Relaxed structures: P4/nmm PbBrF(001) on P-3m1 BaMg2Sb2(0001)

8 cells of PbBrF(001) on 7 of BaMg2Sb2(0001), with [010] along [1-100]; the film is strained by +0.1% and −0.9% in the plane and +0.9% along its normal. The learned potential PET-MAD placed the film on the substrate, for up to three pairs of terminations. DFT then relaxed up to 6 Å on each side of the interface, with the rest of the substrate held and the rest of the film rigid, and the same atoms of each slab alone.

The interface (21 Ba, 48 Br, 48 F, 42 Mg, 48 Pb and 42 Sb atoms), relaxed in r2SCAN+rVV10:
249
Lattice="0 8.2721 0 -16.7156 -4.136 0 0 0 60.48" pbc="T T F"
Mg -14.332 -2.755 7.46
Mg -11.944 1.381 7.46
Mg -7.168 1.381 7.46
Mg -2.392 1.381 7.46
Mg -9.556 5.517 7.46
Mg -4.78 5.517 7.46
Mg -0.004 5.517 7.46
Sb -11.942 -1.378 7.993
Sb -7.166 -1.378 7.993
Sb -14.33 2.758 7.993
Sb -9.554 2.758 7.993
Sb -4.778 2.758 7.993
Sb -0.002 2.758 7.993
Sb -2.39 6.894 7.993
Ba -14.326 0.003 10.297
Ba -9.55 0.003 10.297
Ba -4.775 0.003 10.297
Ba 0.001 0.003 10.297
Ba -11.938 4.139 10.297
Ba -7.162 4.139 10.297
Ba -2.387 4.139 10.297
Sb -14.328 -2.757 12.48
Sb -11.94 1.379 12.48
Sb -7.164 1.379 12.48
Sb -2.388 1.379 12.48
Sb -9.552 5.515 12.48
Sb -4.776 5.515 12.48
Sb 0 5.515 12.48
Mg -11.94 -1.379 13.357
Mg -7.164 -1.379 13.357
Mg -14.328 2.757 13.357
Mg -9.552 2.757 13.357
Mg -4.776 2.757 13.357
Mg 0 2.757 13.357
Mg -2.388 6.893 13.357
Mg -14.328 -2.757 15.376
Mg -11.94 1.379 15.376
Mg -7.164 1.379 15.376
Mg -2.388 1.379 15.376
Mg -9.552 5.515 15.376
Mg -4.776 5.515 15.376
Mg 0 5.515 15.376
Sb -11.94 -1.379 16.253
Sb -7.164 -1.379 16.253
Sb -14.328 2.757 16.253
Sb -9.552 2.757 16.253
Sb -4.776 2.757 16.253
Sb 0 2.757 16.253
Sb -2.388 6.893 16.253
Ba -14.328 0 18.441
Ba -9.552 0 18.441
Ba -4.776 0 18.441
Ba 0 0 18.441
Ba -11.94 4.136 18.441
Ba -7.164 4.136 18.441
Ba -2.388 4.136 18.441
Sb -14.328 -2.757 20.629
Sb -11.94 1.379 20.629
Sb -7.164 1.379 20.629
Sb -2.388 1.379 20.629
Sb -9.552 5.515 20.629
Sb -4.776 5.515 20.629
Sb 0 5.515 20.629
Mg -11.94 -1.379 21.506
Mg -7.164 -1.379 21.506
Mg -14.328 2.757 21.506
Mg -9.552 2.757 21.506
Mg -4.776 2.757 21.506
Mg 0 2.757 21.506
Mg -2.388 6.893 21.506
Mg -14.328 -2.757 23.524
Mg -11.94 1.379 23.524
Mg -7.164 1.379 23.524
Mg -2.388 1.379 23.524
Mg -9.552 5.515 23.524
Mg -4.776 5.515 23.524
Mg 0 5.515 23.524
Sb -11.94 -1.379 24.402
Sb -7.164 -1.379 24.402
Sb -14.328 2.757 24.402
Sb -9.552 2.757 24.402
Sb -4.776 2.757 24.402
Sb 0 2.757 24.402
Sb -2.388 6.893 24.402
Ba -14.345 -0.006 26.613
Ba -9.566 -0.02 26.616
Ba -4.768 -0.021 26.619
Ba -16.7 4.129 26.615
Ba -11.936 4.138 26.609
Ba -7.165 4.148 26.609
Ba -2.393 4.14 26.611
Sb -12.003 1.372 28.848
Sb -7.178 1.375 28.814
Sb -2.333 1.373 28.847
Sb -14.268 -2.767 28.879
Sb -0.058 5.504 28.886
Sb -9.527 5.498 28.951
Sb -4.797 5.496 28.968
Mg -4.75 2.735 29.443
Mg -16.644 -1.373 29.531
Mg -9.6 2.742 29.453
Mg -14.4 2.765 29.537
Mg -11.902 -1.365 29.554
Mg -7.164 -1.362 29.564
Mg -2.421 6.907 29.558
Br -15.578 -1.016 32.26
Br -11.355 -1.01 32.279
Br -7.124 -0.996 32.299
Br -15.385 3.119 32.259
Br -11.242 3.149 32.316
Br -2.987 3.154 32.332
Br -2.892 7.265 32.286
Br -7.116 3.171 32.353
Pb -9.211 5.181 33.438
Pb -5.026 5.181 33.425
Pb -13.396 -3.082 33.503
Pb -0.846 5.187 33.5
Pb -13.374 1.073 33.554
Pb -9.201 1.089 33.594
Pb -5.024 1.088 33.626
Pb -0.864 1.076 33.563
F -15.478 -3.077 34.969
F -13.411 -1.001 34.969
F -9.223 -0.98 34.973
F -5.019 -0.981 34.98
F -15.476 1.06 34.973
F -11.305 1.057 34.974
F -7.123 1.059 34.982
F -2.937 1.057 34.983
F -13.383 3.125 34.976
F -9.21 3.119 34.996
F -5.029 3.122 35.005
F -0.856 3.124 34.982
F -11.311 5.208 34.986
F -7.122 5.216 34.995
F -2.929 5.211 34.99
F -0.831 7.273 34.973
Pb -15.467 -1.006 36.446
Pb -11.289 -1.021 36.437
Pb -7.122 -1.029 36.434
Pb -15.489 3.129 36.445
Pb -11.301 3.149 36.445
Pb -7.123 3.163 36.444
Pb -2.949 7.246 36.444
Pb -2.939 3.155 36.452
Br -13.389 -3.071 37.641
Br -13.389 1.065 37.641
Br -9.21 1.065 37.641
Br -5.031 1.065 37.641
Br -0.852 1.065 37.641
Br -9.21 5.201 37.641
Br -5.031 5.201 37.641
Br -0.852 5.201 37.641
Br -15.478 -1.004 39.924
Br -11.299 -1.004 39.924
Br -7.12 -1.004 39.924
Br -15.478 3.133 39.924
Br -11.299 3.133 39.924
Br -7.12 3.133 39.924
Br -2.941 3.133 39.924
Br -2.941 7.269 39.924
Pb -13.388 -3.071 41.129
Pb -13.388 1.065 41.129
Pb -9.209 1.065 41.129
Pb -5.03 1.065 41.129
Pb -0.852 1.065 41.129
Pb -9.209 5.201 41.129
Pb -5.03 5.201 41.129
Pb -0.852 5.201 41.129
F -15.478 -3.071 42.589
F -13.389 -1.003 42.595
F -9.21 -1.003 42.595
F -5.031 -1.003 42.595
F -15.478 1.065 42.589
F -11.299 1.065 42.589
F -7.12 1.065 42.589
F -2.941 1.065 42.589
F -13.389 3.133 42.595
F -9.21 3.133 42.595
F -5.031 3.133 42.595
F -0.852 3.133 42.595
F -11.299 5.201 42.589
F -7.12 5.201 42.589
F -2.941 5.201 42.589
F -0.852 7.269 42.595
Pb -15.478 -1.003 44.054
Pb -11.299 -1.003 44.054
Pb -7.12 -1.003 44.054
Pb -15.478 3.133 44.054
Pb -11.299 3.133 44.054
Pb -7.12 3.133 44.054
Pb -2.942 3.133 44.054
Pb -2.942 7.269 44.054
Br -13.389 -3.071 45.26
Br -13.389 1.065 45.26
Br -9.21 1.065 45.26
Br -5.031 1.065 45.26
Br -0.852 1.065 45.26
Br -9.21 5.201 45.26
Br -5.031 5.201 45.26
Br -0.852 5.201 45.26
Br -15.478 -1.004 47.543
Br -11.299 -1.004 47.543
Br -7.12 -1.004 47.543
Br -15.478 3.133 47.543
Br -11.299 3.133 47.543
Br -7.12 3.133 47.543
Br -2.941 3.133 47.543
Br -2.941 7.269 47.543
Pb -13.387 -3.07 48.753
Pb -13.387 1.066 48.753
Pb -9.209 1.066 48.753
Pb -5.03 1.066 48.753
Pb -0.851 1.066 48.753
Pb -9.209 5.202 48.753
Pb -5.03 5.202 48.753
Pb -0.851 5.202 48.753
F -15.475 -3.068 50.215
F -13.384 -1.001 50.221
F -9.205 -1.001 50.221
F -5.026 -1.001 50.221
F -15.475 1.068 50.215
F -11.296 1.068 50.215
F -7.117 1.068 50.215
F -2.938 1.068 50.215
F -13.384 3.135 50.221
F -9.205 3.135 50.221
F -5.026 3.135 50.221
F -0.848 3.135 50.221
F -11.296 5.205 50.215
F -7.117 5.205 50.215
F -2.938 5.205 50.215
F -0.848 7.271 50.221
Pb -15.483 -1.007 51.688
Pb -11.304 -1.007 51.688
Pb -7.125 -1.007 51.688
Pb -15.483 3.129 51.688
Pb -11.304 3.129 51.688
Pb -7.125 3.129 51.688
Pb -2.946 3.129 51.688
Pb -2.946 7.265 51.688
Br -13.385 -3.066 52.974
Br -13.385 1.07 52.974
Br -9.206 1.07 52.974
Br -5.027 1.07 52.974
Br -0.848 1.07 52.974
Br -9.206 5.206 52.974
Br -5.027 5.206 52.974
Br -0.848 5.206 52.974

The strained slab of P4/nmm PbBrF(001) alone (48 Br, 48 F and 48 Pb atoms), relaxed in r2SCAN+rVV10:
144
Lattice="0 8.2721 0 -16.7156 -4.136 0 0 0 34.56" pbc="T T F"
Br -15.48 -1.009 6.935
Br -11.296 -1.012 6.937
Br -7.124 -1.01 6.94
Br -15.477 3.126 6.936
Br -11.298 3.128 6.938
Br -7.12 3.127 6.94
Br -2.94 3.128 6.94
Br -2.938 7.261 6.937
Pb -13.393 -3.082 8.212
Pb -13.389 1.051 8.209
Pb -9.212 1.055 8.211
Pb -5.032 1.051 8.207
Pb -0.855 1.053 8.21
Pb -9.212 5.188 8.214
Pb -5.033 5.192 8.21
Pb -0.854 5.19 8.21
F -15.48 -3.084 9.663
F -13.387 -1.012 9.662
F -9.208 -1.011 9.661
F -5.03 -1.012 9.665
F -15.476 1.055 9.661
F -11.297 1.058 9.666
F -7.118 1.051 9.661
F -2.941 1.052 9.662
F -13.388 3.121 9.663
F -9.215 3.123 9.666
F -5.029 3.122 9.655
F -0.85 3.125 9.657
F -11.298 5.188 9.664
F -7.119 5.192 9.659
F -2.938 5.194 9.66
F -0.852 7.26 9.661
Pb -15.479 -1.014 11.117
Pb -11.299 -1.014 11.118
Pb -7.12 -1.015 11.118
Pb -15.479 3.123 11.119
Pb -11.301 3.124 11.121
Pb -7.119 3.123 11.115
Pb -2.941 3.123 11.115
Pb -2.941 7.258 11.119
Br -13.389 -3.083 12.327
Br -13.389 1.053 12.327
Br -9.211 1.053 12.327
Br -5.032 1.053 12.327
Br -0.853 1.053 12.327
Br -9.211 5.189 12.327
Br -5.032 5.189 12.327
Br -0.853 5.189 12.327
Br -15.479 -1.015 14.61
Br -11.3 -1.015 14.61
Br -7.121 -1.015 14.61
Br -15.479 3.121 14.61
Br -11.3 3.121 14.61
Br -7.121 3.121 14.61
Br -2.942 3.121 14.61
Br -2.942 7.257 14.61
Pb -13.389 -3.083 15.815
Pb -13.389 1.053 15.815
Pb -9.21 1.053 15.815
Pb -5.031 1.053 15.815
Pb -0.852 1.053 15.815
Pb -9.21 5.189 15.815
Pb -5.031 5.189 15.815
Pb -0.852 5.189 15.815
F -15.478 -3.083 17.275
F -13.39 -1.015 17.281
F -9.211 -1.015 17.281
F -5.032 -1.015 17.281
F -15.478 1.053 17.275
F -11.3 1.053 17.275
F -7.121 1.053 17.275
F -2.942 1.053 17.275
F -13.39 3.121 17.281
F -9.211 3.121 17.281
F -5.032 3.121 17.281
F -0.853 3.121 17.281
F -11.3 5.189 17.275
F -7.121 5.189 17.275
F -2.942 5.189 17.275
F -0.853 7.257 17.281
Pb -15.479 -1.015 18.74
Pb -11.3 -1.015 18.74
Pb -7.121 -1.015 18.74
Pb -15.479 3.121 18.74
Pb -11.3 3.121 18.74
Pb -7.121 3.121 18.74
Pb -2.942 3.121 18.74
Pb -2.942 7.257 18.74
Br -13.389 -3.083 19.946
Br -13.389 1.053 19.946
Br -9.211 1.053 19.946
Br -5.032 1.053 19.946
Br -0.853 1.053 19.946
Br -9.211 5.189 19.946
Br -5.032 5.189 19.946
Br -0.853 5.189 19.946
Br -15.479 -1.015 22.229
Br -11.3 -1.015 22.229
Br -7.121 -1.015 22.229
Br -15.479 3.121 22.229
Br -11.3 3.121 22.229
Br -7.121 3.121 22.229
Br -2.942 3.121 22.229
Br -2.942 7.257 22.229
Pb -13.388 -3.082 23.439
Pb -13.388 1.055 23.439
Pb -9.209 1.055 23.439
Pb -5.03 1.055 23.439
Pb -0.851 1.055 23.439
Pb -9.209 5.191 23.439
Pb -5.03 5.191 23.439
Pb -0.851 5.191 23.439
F -15.476 -3.079 24.901
F -13.385 -1.013 24.907
F -9.206 -1.013 24.907
F -5.027 -1.013 24.907
F -15.476 1.057 24.901
F -11.297 1.057 24.901
F -7.118 1.057 24.901
F -2.939 1.057 24.901
F -13.385 3.123 24.907
F -9.206 3.123 24.907
F -5.027 3.123 24.907
F -0.848 3.123 24.907
F -11.297 5.193 24.901
F -7.118 5.193 24.901
F -2.939 5.193 24.901
F -0.848 7.259 24.907
Pb -15.483 -1.019 26.374
Pb -11.304 -1.019 26.374
Pb -7.125 -1.019 26.374
Pb -15.483 3.117 26.374
Pb -11.304 3.117 26.374
Pb -7.125 3.117 26.374
Pb -2.947 3.117 26.374
Pb -2.947 7.253 26.374
Br -13.386 -3.078 27.66
Br -13.386 1.058 27.66
Br -9.207 1.058 27.66
Br -5.028 1.058 27.66
Br -0.849 1.058 27.66
Br -9.207 5.194 27.66
Br -5.028 5.194 27.66
Br -0.849 5.194 27.66
